Relaxed structures: I41/amd Sn(101) on Cmcm TiSi2(010)

6 cells of Sn(101) on 9 of TiSi2(010), with [3-1-3] along [100]; the film is strained by +1.8% and −4.7% in the plane and +2.1% along its normal. The learned potential PET-MAD placed the film on the substrate, for up to three pairs of terminations. DFT then relaxed up to 6 Å on each side of the interface, with the rest of the substrate held and the rest of the film rigid, and the same atoms of each slab alone.

The interface (Si72Sn60Ti36), relaxed in r2SCAN+rVV10:
168
Lattice="-10.5672 0 0 -3.5224 -10.6902 0 0 0 40.32" pbc="T T F"
Si -10.572 -9.798 7.296
Si -7.049 -9.798 7.296
Si -3.527 -9.798 7.296
Si -12.33 -8.011 7.312
Si -8.808 -8.011 7.312
Si -5.285 -8.011 7.312
Si -10.572 -6.234 7.296
Si -7.049 -6.234 7.296
Si -3.527 -6.234 7.296
Si -8.808 -4.448 7.312
Si -5.286 -4.448 7.312
Si -1.763 -4.448 7.312
Si -10.572 -2.671 7.296
Si -7.049 -2.671 7.296
Si -3.527 -2.671 7.296
Si -8.808 -0.885 7.312
Si -5.286 -0.885 7.312
Si -1.763 -0.885 7.312
Ti -12.331 -9.798 9.326
Ti -8.809 -9.798 9.326
Ti -5.286 -9.798 9.326
Ti -12.331 -6.235 9.326
Ti -8.809 -6.235 9.326
Ti -5.286 -6.235 9.326
Ti -8.809 -2.671 9.326
Ti -5.286 -2.671 9.326
Ti -1.764 -2.671 9.326
Si -10.57 -8.016 9.813
Si -7.048 -8.016 9.813
Si -3.525 -8.016 9.813
Si -10.57 -4.452 9.813
Si -7.048 -4.452 9.813
Si -3.525 -4.452 9.813
Si -10.57 -0.889 9.813
Si -7.048 -0.889 9.813
Si -3.525 -0.889 9.813
Si -10.568 -9.8 11.431
Si -7.045 -9.8 11.431
Si -3.523 -9.8 11.431
Si -10.568 -6.236 11.431
Si -7.045 -6.236 11.431
Si -3.523 -6.236 11.431
Si -10.568 -2.673 11.431
Si -7.045 -2.673 11.431
Si -3.523 -2.673 11.431
Ti -12.328 -8.018 12.05
Ti -8.806 -8.018 12.05
Ti -5.284 -8.018 12.05
Ti -8.806 -4.454 12.05
Ti -5.284 -4.454 12.05
Ti -1.761 -4.454 12.05
Ti -8.806 -0.891 12.05
Ti -5.284 -0.891 12.05
Ti -1.761 -0.891 12.05
Si -12.325 -9.802 14.025
Si -8.805 -9.801 14.019
Si -5.279 -9.801 14.022
Si -10.565 -8.018 14.043
Si -7.044 -8.019 14.04
Si -3.518 -8.022 14.042
Si -12.326 -6.237 14.024
Si -8.806 -6.237 14.022
Si -5.28 -6.239 14.021
Si -10.57 -4.454 14.044
Si -7.043 -4.458 14.039
Si -3.52 -4.459 14.04
Si -8.806 -2.675 14.021
Si -5.279 -2.674 14.016
Si -1.761 -2.675 14.021
Si -10.566 -0.895 14.045
Si -7.045 -0.896 14.038
Si -3.52 -0.89 14.037
Ti -10.567 -9.805 16.003
Ti -7.04 -9.793 15.996
Ti -3.518 -9.809 16.014
Ti -10.574 -6.233 16.013
Ti -7.044 -6.239 16.01
Ti -3.509 -6.243 16.018
Ti -10.567 -2.67 16.015
Ti -7.032 -2.679 16.003
Ti -3.516 -2.684 15.997
Si -5.283 -8.021 16.642
Si -5.254 -4.475 16.637
Si -8.807 -4.447 16.636
Si -5.274 -0.888 16.63
Si -12.308 -8.007 16.672
Si -8.82 -8.018 16.666
Si -1.773 -4.451 16.69
Si -8.792 -0.905 16.657
Si -1.765 -0.917 16.668
Si -12.289 -9.823 18.226
Si -8.822 -9.79 18.249
Si -5.306 -9.804 18.211
Si -5.242 -2.694 18.206
Si -5.257 -6.251 18.26
Si -12.318 -6.223 18.343
Si -8.839 -6.225 18.26
Si -8.784 -2.666 18.28
Si -1.805 -2.668 18.344
Ti -7.043 -4.492 18.631
Ti -3.508 -8.077 18.684
Ti -7.044 -7.989 18.726
Ti -10.562 -4.391 18.657
Ti -6.982 -0.942 18.739
Ti -3.555 -0.863 18.681
Ti -10.567 -8.015 18.789
Ti -3.544 -4.465 18.805
Ti -10.575 -0.886 18.787
Sn -12.091 -10.65 20.912
Sn -5.191 -9.14 20.942
Sn -8.693 -8.552 21
Sn -3.587 -6.579 21.006
Sn -6.275 -3.26 20.959
Sn -7.205 -6.074 21.113
Sn -10.146 -5.544 21.139
Sn -2.122 -1.328 21.089
Sn -10.052 -2.599 21.207
Sn -5.189 -0.656 21.205
Sn -11.698 -7.916 21.734
Sn -3.401 -3.863 21.827
Sn -5.436 -6.606 23.424
Sn -7.819 -2.979 23.525
Sn -13.676 -10.126 23.582
Sn -11.876 -4.775 23.738
Sn -3.759 -1.129 23.794
Sn -9.561 -8.346 23.871
Sn -5.037 -3.824 24.577
Sn -0.959 -1.899 24.643
Sn -7.478 -0.211 24.635
Sn -6.776 -8.993 24.666
Sn -2.737 -7.309 24.677
Sn -9.132 -5.435 24.653
Sn -4.543 -9.755 26.534
Sn -11.001 -7.973 26.534
Sn -6.891 -6.192 26.534
Sn -2.782 -4.41 26.534
Sn -9.239 -2.628 26.534
Sn -5.13 -0.847 26.534
Sn -12.362 -10.491 27.475
Sn -8.253 -8.71 27.475
Sn -4.144 -6.928 27.475
Sn -10.601 -5.146 27.475
Sn -6.492 -3.365 27.475
Sn -2.382 -1.583 27.475
Sn -6.032 -9.42 29.34
Sn -12.49 -7.638 29.34
Sn -8.38 -5.856 29.34
Sn -4.271 -4.074 29.34
Sn -10.729 -2.293 29.34
Sn -6.619 -0.511 29.34
Sn -13.858 -10.155 30.39
Sn -9.748 -8.373 30.39
Sn -5.639 -6.592 30.39
Sn -12.096 -4.81 30.39
Sn -7.987 -3.028 30.39
Sn -3.877 -1.247 30.39
Sn -7.338 -9.09 32.156
Sn -3.228 -7.309 32.156
Sn -9.686 -5.527 32.156
Sn -5.576 -3.745 32.156
Sn -1.467 -1.964 32.156
Sn -7.925 -0.182 32.156
Sn -4.623 -9.81 33.145
Sn -11.081 -8.028 33.145
Sn -6.971 -6.247 33.145
Sn -2.862 -4.465 33.145
Sn -9.32 -2.683 33.145
Sn -5.21 -0.902 33.145

The strained slab of I41/amd Sn(101) alone (Sn60), relaxed in r2SCAN+rVV10:
60
Lattice="-10.5672 0 0 -3.5224 -10.6902 0 0 0 25.6" pbc="T T F"
Sn -12.257 -10.495 6.592
Sn -8.15 -8.711 6.589
Sn -4.037 -6.932 6.589
Sn -10.494 -5.15 6.589
Sn -6.388 -3.366 6.591
Sn -2.279 -1.586 6.593
Sn -5.428 -9.438 7.625
Sn -11.883 -7.657 7.625
Sn -7.774 -5.875 7.63
Sn -3.667 -4.096 7.625
Sn -10.123 -2.314 7.625
Sn -6.012 -0.53 7.627
Sn -13.577 -10.141 9.341
Sn -9.466 -8.359 9.342
Sn -5.355 -6.58 9.34
Sn -11.815 -4.797 9.339
Sn -7.706 -3.015 9.342
Sn -3.597 -1.234 9.344
Sn -6.738 -9.095 10.433
Sn -2.627 -7.314 10.432
Sn -9.087 -5.531 10.435
Sn -4.977 -3.752 10.433
Sn -0.866 -1.969 10.432
Sn -7.325 -0.186 10.432
Sn -4.479 -9.796 12.333
Sn -10.937 -8.014 12.333
Sn -6.827 -6.233 12.333
Sn -2.718 -4.451 12.333
Sn -9.176 -2.669 12.333
Sn -5.066 -0.888 12.333
Sn -12.299 -10.532 13.274
Sn -8.189 -8.751 13.274
Sn -4.08 -6.969 13.274
Sn -10.537 -5.187 13.274
Sn -6.428 -3.406 13.274
Sn -2.319 -1.624 13.274
Sn -5.968 -9.461 15.139
Sn -12.426 -7.679 15.139
Sn -8.317 -5.897 15.139
Sn -4.207 -4.115 15.139
Sn -10.665 -2.334 15.139
Sn -6.556 -0.552 15.139
Sn -13.794 -10.196 16.19
Sn -9.685 -8.414 16.19
Sn -5.575 -6.633 16.19
Sn -12.033 -4.851 16.19
Sn -7.923 -3.069 16.19
Sn -3.814 -1.288 16.19
Sn -7.274 -9.131 17.956
Sn -3.164 -7.35 17.956
Sn -9.622 -5.568 17.956
Sn -5.513 -3.786 17.956
Sn -1.403 -2.005 17.956
Sn -7.861 -0.223 17.956
Sn -4.559 -9.851 18.944
Sn -11.017 -8.069 18.944
Sn -6.908 -6.288 18.944
Sn -2.798 -4.506 18.944
Sn -9.256 -2.724 18.944
Sn -5.146 -0.943 18.944

The interface (Si72Sn60Ti36), relaxed in r2SCAN+rVV10:
168
Lattice="-10.5672 0 0 -3.5224 -10.6902 0 0 0 40.32" pbc="T T F"
Si -12.328 -9.802 7.086
Si -8.805 -9.802 7.086
Si -5.283 -9.802 7.086
Si -12.328 -6.238 7.086
Si -8.805 -6.238 7.086
Si -5.283 -6.238 7.086
Si -8.805 -2.675 7.086
Si -5.283 -2.675 7.086
Si -1.76 -2.675 7.086
Ti -10.567 -8.019 7.676
Ti -7.045 -8.019 7.676
Ti -3.522 -8.019 7.676
Ti -10.567 -4.455 7.676
Ti -7.045 -4.455 7.676
Ti -3.522 -4.455 7.676
Ti -10.567 -0.892 7.676
Ti -7.045 -0.892 7.676
Ti -3.522 -0.892 7.676
Si -10.565 -9.797 9.629
Si -7.043 -9.797 9.629
Si -3.52 -9.797 9.629
Si -10.565 -6.234 9.629
Si -7.043 -6.234 9.629
Si -3.52 -6.234 9.629
Si -10.565 -2.67 9.629
Si -7.043 -2.67 9.629
Si -3.52 -2.67 9.629
Si -12.327 -8.015 9.65
Si -8.805 -8.015 9.65
Si -5.282 -8.015 9.65
Si -8.805 -4.452 9.65
Si -5.282 -4.452 9.65
Si -1.76 -4.452 9.65
Si -8.805 -0.889 9.65
Si -5.282 -0.889 9.65
Si -1.76 -0.889 9.65
Ti -12.328 -9.799 11.646
Ti -8.806 -9.799 11.646
Ti -5.284 -9.799 11.646
Ti -12.328 -6.236 11.646
Ti -8.806 -6.236 11.646
Ti -5.284 -6.236 11.646
Ti -8.806 -2.672 11.646
Ti -5.284 -2.672 11.646
Ti -1.761 -2.672 11.646
Si -10.567 -8.018 12.218
Si -7.045 -8.018 12.218
Si -3.522 -8.018 12.218
Si -10.567 -4.454 12.218
Si -7.045 -4.454 12.218
Si -3.522 -4.454 12.218
Si -10.567 -0.891 12.218
Si -7.045 -0.891 12.218
Si -3.522 -0.891 12.218
Si -10.567 -9.799 13.794
Si -7.045 -9.799 13.794
Si -3.522 -9.799 13.794
Si -10.567 -6.236 13.794
Si -7.045 -6.236 13.794
Si -3.522 -6.236 13.794
Si -10.567 -2.673 13.794
Si -7.045 -2.673 13.794
Si -3.522 -2.673 13.794
Ti -12.33 -8.013 14.378
Ti -8.806 -8.023 14.374
Ti -5.282 -8.018 14.376
Ti -8.808 -4.458 14.368
Ti -1.764 -4.456 14.382
Ti -5.282 -4.449 14.367
Ti -8.807 -0.888 14.373
Ti -5.28 -0.889 14.381
Ti -1.765 -0.889 14.375
Si -12.328 -9.8 16.391
Si -8.8 -9.8 16.4
Si -5.285 -9.797 16.405
Si -10.564 -8.027 16.393
Si -7.041 -8.023 16.39
Si -3.527 -8.009 16.401
Si -12.337 -6.236 16.39
Si -8.808 -6.24 16.379
Si -5.278 -6.223 16.38
Si -10.565 -4.459 16.391
Si -7.046 -4.448 16.386
Si -3.531 -4.441 16.405
Si -8.809 -2.675 16.38
Si -5.287 -2.668 16.402
Si -1.768 -2.666 16.393
Si -10.572 -0.894 16.387
Si -7.044 -0.889 16.382
Si -3.522 -0.889 16.411
Ti -10.58 -9.789 18.345
Ti -3.533 -9.805 18.344
Ti -7.041 -6.217 18.306
Ti -10.541 -2.687 18.326
Ti -7.069 -2.663 18.335
Ti -7.014 -9.793 18.383
Ti -10.566 -6.275 18.357
Ti -3.549 -6.181 18.358
Ti -3.525 -2.667 18.374
Si -1.704 -4.478 18.868
Si -8.81 -0.883 18.892
Si -12.415 -7.99 18.959
Si -8.748 -8.02 18.957
Si -5.265 -7.93 18.971
Si -8.794 -4.522 19.034
Si -5.299 -0.886 18.97
Si -1.748 -0.975 19.082
Si -5.423 -4.376 19.222
Sn -4.911 -9.756 20.987
Sn -10.609 -7.834 21.023
Sn -3.356 -4.445 20.956
Sn -9.15 -2.486 21.045
Sn -7.003 -6.139 21.111
Sn -12.474 -10.073 21.172
Sn -10.768 -4.922 21.202
Sn -7.818 -8.876 21.493
Sn -5.213 -0.839 21.6
Sn -2.45 -1.764 21.711
Sn -6.499 -3.386 21.753
Sn -4.279 -6.983 21.913
Sn -8.552 -5.728 23.641
Sn -12.598 -7.47 23.747
Sn -10.869 -2.168 23.768
Sn -7 -0.275 23.838
Sn -4.386 -3.967 23.916
Sn -6.134 -9.335 23.987
Sn -5.839 -6.453 24.744
Sn -8.135 -2.956 24.715
Sn -3.396 -10.038 24.757
Sn -9.857 -8.181 24.755
Sn -1.659 -4.667 24.832
Sn -4.151 -1.097 24.75
Sn -11.715 -10.672 26.661
Sn -7.605 -8.89 26.661
Sn -3.496 -7.108 26.661
Sn -9.953 -5.326 26.661
Sn -5.844 -3.545 26.661
Sn -1.735 -1.763 26.661
Sn -4.857 -9.626 27.602
Sn -11.315 -7.844 27.602
Sn -7.206 -6.063 27.602
Sn -3.096 -4.281 27.602
Sn -9.554 -2.499 27.602
Sn -5.444 -0.718 27.602
Sn -13.204 -10.336 29.467
Sn -9.094 -8.554 29.467
Sn -4.985 -6.773 29.467
Sn -11.443 -4.991 29.467
Sn -7.333 -3.209 29.467
Sn -3.224 -1.428 29.467
Sn -6.353 -9.29 30.517
Sn -12.81 -7.508 30.517
Sn -8.701 -5.726 30.517
Sn -4.591 -3.945 30.517
Sn -11.049 -2.163 30.517
Sn -6.94 -0.381 30.517
Sn -3.942 -10.007 32.283
Sn -10.4 -8.225 32.283
Sn -6.29 -6.444 32.283
Sn -2.181 -4.662 32.283
Sn -8.639 -2.88 32.283
Sn -4.529 -1.098 32.283
Sn -7.685 -8.945 33.272
Sn -3.576 -7.163 33.272
Sn -10.034 -5.382 33.272
Sn -5.924 -3.6 33.272
Sn -1.815 -1.818 33.272
Sn -8.272 -0.036 33.272

The interface (Si72Sn60Ti36), relaxed in r2SCAN+rVV10:
168
Lattice="-10.5672 0 0 -3.5224 -10.6902 0 0 0 40.32" pbc="T T F"
Ti -10.57 -9.8 7.193
Ti -7.048 -9.8 7.193
Ti -3.526 -9.8 7.193
Ti -10.57 -6.236 7.193
Ti -7.048 -6.236 7.193
Ti -3.526 -6.236 7.193
Ti -10.57 -2.673 7.193
Ti -7.048 -2.673 7.193
Ti -3.526 -2.673 7.193
Si -12.332 -8.017 7.375
Si -8.809 -8.017 7.375
Si -5.287 -8.017 7.375
Si -8.809 -4.454 7.375
Si -5.287 -4.454 7.375
Si -1.764 -4.454 7.375
Si -8.809 -0.89 7.375
Si -5.287 -0.89 7.375
Si -1.764 -0.89 7.375
Si -12.329 -9.801 9.104
Si -8.807 -9.801 9.104
Si -5.284 -9.801 9.104
Si -12.329 -6.237 9.104
Si -8.807 -6.237 9.104
Si -5.284 -6.237 9.104
Si -8.807 -2.674 9.104
Si -5.284 -2.674 9.104
Si -1.762 -2.674 9.104
Ti -10.567 -8.02 9.772
Ti -7.044 -8.02 9.772
Ti -3.522 -8.02 9.772
Ti -10.567 -4.457 9.772
Ti -7.044 -4.457 9.772
Ti -3.522 -4.457 9.772
Ti -10.567 -0.893 9.772
Ti -7.044 -0.893 9.772
Ti -3.522 -0.893 9.772
Si -10.567 -9.799 11.725
Si -7.045 -9.799 11.725
Si -3.522 -9.799 11.725
Si -12.328 -8.018 11.733
Si -8.806 -8.018 11.733
Si -5.284 -8.018 11.733
Si -10.567 -6.236 11.725
Si -7.045 -6.236 11.725
Si -3.522 -6.236 11.725
Si -8.806 -4.454 11.733
Si -5.284 -4.454 11.733
Si -1.761 -4.454 11.733
Si -10.567 -2.673 11.725
Si -7.045 -2.673 11.725
Si -3.522 -2.673 11.725
Si -8.806 -0.891 11.733
Si -5.284 -0.891 11.733
Si -1.761 -0.891 11.733
Ti -12.328 -9.799 13.713
Ti -8.806 -9.799 13.713
Ti -5.284 -9.799 13.713
Ti -12.328 -6.236 13.713
Ti -8.806 -6.236 13.713
Ti -5.284 -6.236 13.713
Ti -8.806 -2.673 13.713
Ti -5.284 -2.673 13.713
Ti -1.761 -2.673 13.713
Si -10.567 -8.017 14.29
Si -7.048 -8.017 14.296
Si -3.524 -8.019 14.299
Si -10.572 -4.458 14.293
Si -7.043 -4.456 14.277
Si -3.519 -4.458 14.298
Si -10.572 -0.889 14.294
Si -7.043 -0.888 14.277
Si -3.52 -0.891 14.301
Si -10.572 -9.797 15.884
Si -7.042 -9.795 15.898
Si -3.542 -9.8 15.903
Si -10.571 -6.245 15.895
Si -7.048 -6.233 15.884
Si -3.524 -6.238 15.903
Si -10.579 -2.677 15.888
Si -7.043 -2.668 15.873
Si -3.513 -2.677 15.899
Ti -5.295 -8.013 16.433
Ti -8.803 -4.455 16.425
Ti -8.823 -0.893 16.447
Ti -12.345 -8.021 16.474
Ti -8.803 -8.016 16.48
Ti -5.284 -4.46 16.477
Ti -1.761 -4.47 16.508
Ti -5.276 -0.879 16.479
Ti -1.765 -0.894 16.506
Si -10.577 -8.02 18.442
Si -8.863 -2.684 18.352
Si -5.23 -2.682 18.407
Si -7.065 -0.832 18.385
Si -12.336 -9.789 18.47
Si -5.248 -9.755 18.484
Si -7.022 -8.051 18.516
Si -3.556 -8.016 18.506
Si -5.334 -6.255 18.519
Si -8.809 -6.249 18.505
Si -10.535 -4.499 18.456
Si -7.059 -4.48 18.458
Si -3.539 -4.448 18.547
Si -1.772 -2.711 18.537
Si -3.501 -0.907 18.537
Si -8.809 -9.801 18.555
Si -12.331 -6.286 18.582
Si -10.562 -0.912 18.595
Sn -7.026 -2.522 20.524
Sn -11.167 -3.815 21.006
Sn -12.412 -9.321 21.149
Sn -8.691 -7.137 21.074
Sn -4.596 -5.492 21.056
Sn -2.791 -0.275 21.087
Sn -9.518 -9.916 21.284
Sn -12.448 -6.423 21.422
Sn -10.568 -1.002 21.434
Sn -6.034 -8.081 21.864
Sn -4.333 -2.681 22.102
Sn -8.543 -4.496 22.277
Sn -10.367 -7.052 23.743
Sn -7.996 -10.511 23.839
Sn -3.873 -8.786 23.805
Sn -6.145 -5.238 23.824
Sn -8.617 -1.656 23.816
Sn -2.099 -3.446 23.851
Sn -11.711 -9.543 24.729
Sn -5.87 -2.385 24.714
Sn -7.587 -7.692 24.752
Sn -3.421 -5.986 24.762
Sn -10.019 -4.221 24.848
Sn -1.704 -0.615 24.766
Sn -9.385 -10.178 26.644
Sn -5.276 -8.396 26.644
Sn -11.734 -6.615 26.644
Sn -7.624 -4.833 26.644
Sn -3.515 -3.051 26.644
Sn -9.972 -1.269 26.644
Sn -13.095 -9.133 27.585
Sn -8.986 -7.351 27.585
Sn -4.876 -5.569 27.585
Sn -11.334 -3.787 27.585
Sn -7.225 -2.006 27.585
Sn -3.115 -0.224 27.585
Sn -10.875 -9.842 29.45
Sn -6.765 -8.061 29.45
Sn -2.656 -6.279 29.45
Sn -9.113 -4.497 29.45
Sn -5.004 -2.716 29.45
Sn -0.894 -0.934 29.45
Sn -8.133 -10.578 30.501
Sn -4.023 -8.796 30.501
Sn -10.481 -7.015 30.501
Sn -6.372 -5.233 30.501
Sn -2.262 -3.451 30.501
Sn -8.72 -1.669 30.501
Sn -12.18 -9.513 32.267
Sn -8.07 -7.732 32.267
Sn -3.961 -5.95 32.267
Sn -10.419 -4.168 32.267
Sn -6.309 -2.386 32.267
Sn -2.2 -0.605 32.267
Sn -9.466 -10.233 33.256
Sn -5.356 -8.451 33.256
Sn -11.814 -6.67 33.256
Sn -7.704 -4.888 33.256
Sn -3.595 -3.106 33.256
Sn -10.053 -1.325 33.256
